Relaxed structures: Li4RaSb2

In Li4RaSb2, every Ra atom was replaced by Sr, Ba or Pb. Each began in the structure of Li4RaSb2, and the atoms and the lattice relaxed within its symmetry.

Li4RaSb2 (R-3m), relaxed in PBEsol+SOC (VASP):
{"group": "R-3m", "cell": {"a": 4.768, "c": 26.6}, "sites": [["Li", "6c", 0, 0, 0.1374], ["Li", "6c", 0, 0, 0.4367], ["Ra", "3a", 0, 0, 0], ["Sb", "6c", 0, 0, 0.2429]]}

Li4RaSb2 (R-3m), relaxed in r2SCAN+rVV10 (our DFT code):
{"group": "R-3m", "cell": {"a": 4.791, "c": 26.895}, "sites": [["Li", "6c", 0, 0, 0.1375], ["Li", "6c", 0, 0, 0.436], ["Ra", "3a", 0, 0, 0], ["Sb", "6c", 0, 0, 0.2423]]}

Li4RaSb2 (R-3m), relaxed in SCAN+rVV10 (VASP):
{"group": "R-3m", "cell": {"a": 4.785, "c": 26.846}, "sites": [["Li", "6c", 0, 0, 0.1369], ["Li", "6c", 0, 0, 0.4371], ["Ra", "3a", 0, 0, 0], ["Sb", "6c", 0, 0, 0.2421]]}

Li4SrSb2 (R-3m), relaxed in HSE06 (our DFT code):
{"group": "R-3m", "cell": {"a": 4.696, "c": 25.304}, "sites": [["Li", "6c", 0, 0, 0.1364], ["Li", "6c", 0, 0, 0.4294], ["Sb", "6c", 0, 0, 0.2477], ["Sr", "3a", 0, 0, 0]]}

Li4SrSb2 (R-3m), relaxed in r2SCAN (our DFT code):
{"group": "R-3m", "cell": {"a": 4.714, "c": 25.385}, "sites": [["Li", "6c", 0, 0, 0.1364], ["Li", "6c", 0, 0, 0.4284], ["Sb", "6c", 0, 0, 0.2479], ["Sr", "3a", 0, 0, 0]]}

Li4SrSb2 (R-3m), relaxed in r2SCAN+rVV10 (our DFT code):
{"group": "R-3m", "cell": {"a": 4.698, "c": 25.248}, "sites": [["Li", "6c", 0, 0, 0.1364], ["Li", "6c", 0, 0, 0.4287], ["Sb", "6c", 0, 0, 0.2481], ["Sr", "3a", 0, 0, 0]]}

Li4SrSb2 (R-3m), relaxed in SCAN+rVV10 (VASP):
{"group": "R-3m", "cell": {"a": 4.692, "c": 25.296}, "sites": [["Li", "6c", 0, 0, 0.1364], ["Li", "6c", 0, 0, 0.4288], ["Sb", "6c", 0, 0, 0.2479], ["Sr", "3a", 0, 0, 0]]}

Li4PbSb2 (R-3m), relaxed in PBEsol (our DFT code):
{"group": "R-3m", "cell": {"a": 4.748, "c": 23.654}, "sites": [["Li", "6c", 0, 0, 0.1315], ["Li", "6c", 0, 0, 0.395], ["Pb", "3a", 0, 0, 0], ["Sb", "6c", 0, 0, 0.2503]]}

Li4PbSb2 (R-3m), relaxed in r2SCAN (our DFT code):
{"group": "R-3m", "cell": {"a": 4.76, "c": 24.269}, "sites": [["Li", "6c", 0, 0, 0.1324], ["Li", "6c", 0, 0, 0.4033], ["Pb", "3a", 0, 0, 0], ["Sb", "6c", 0, 0, 0.2495]]}

Li4PbSb2 (R-3m), relaxed in PBEsol+SOC (VASP):
{"group": "R-3m", "cell": {"a": 4.764, "c": 23.69}, "sites": [["Li", "6c", 0, 0, 0.1313], ["Li", "6c", 0, 0, 0.3937], ["Pb", "3a", 0, 0, 0], ["Sb", "6c", 0, 0, 0.2502]]}

Li4PbSb2 (R-3m), relaxed in r2SCAN+rVV10 (our DFT code):
{"group": "R-3m", "cell": {"a": 4.745, "c": 24.099}, "sites": [["Li", "6c", 0, 0, 0.1324], ["Li", "6c", 0, 0, 0.4025], ["Pb", "3a", 0, 0, 0], ["Sb", "6c", 0, 0, 0.2496]]}
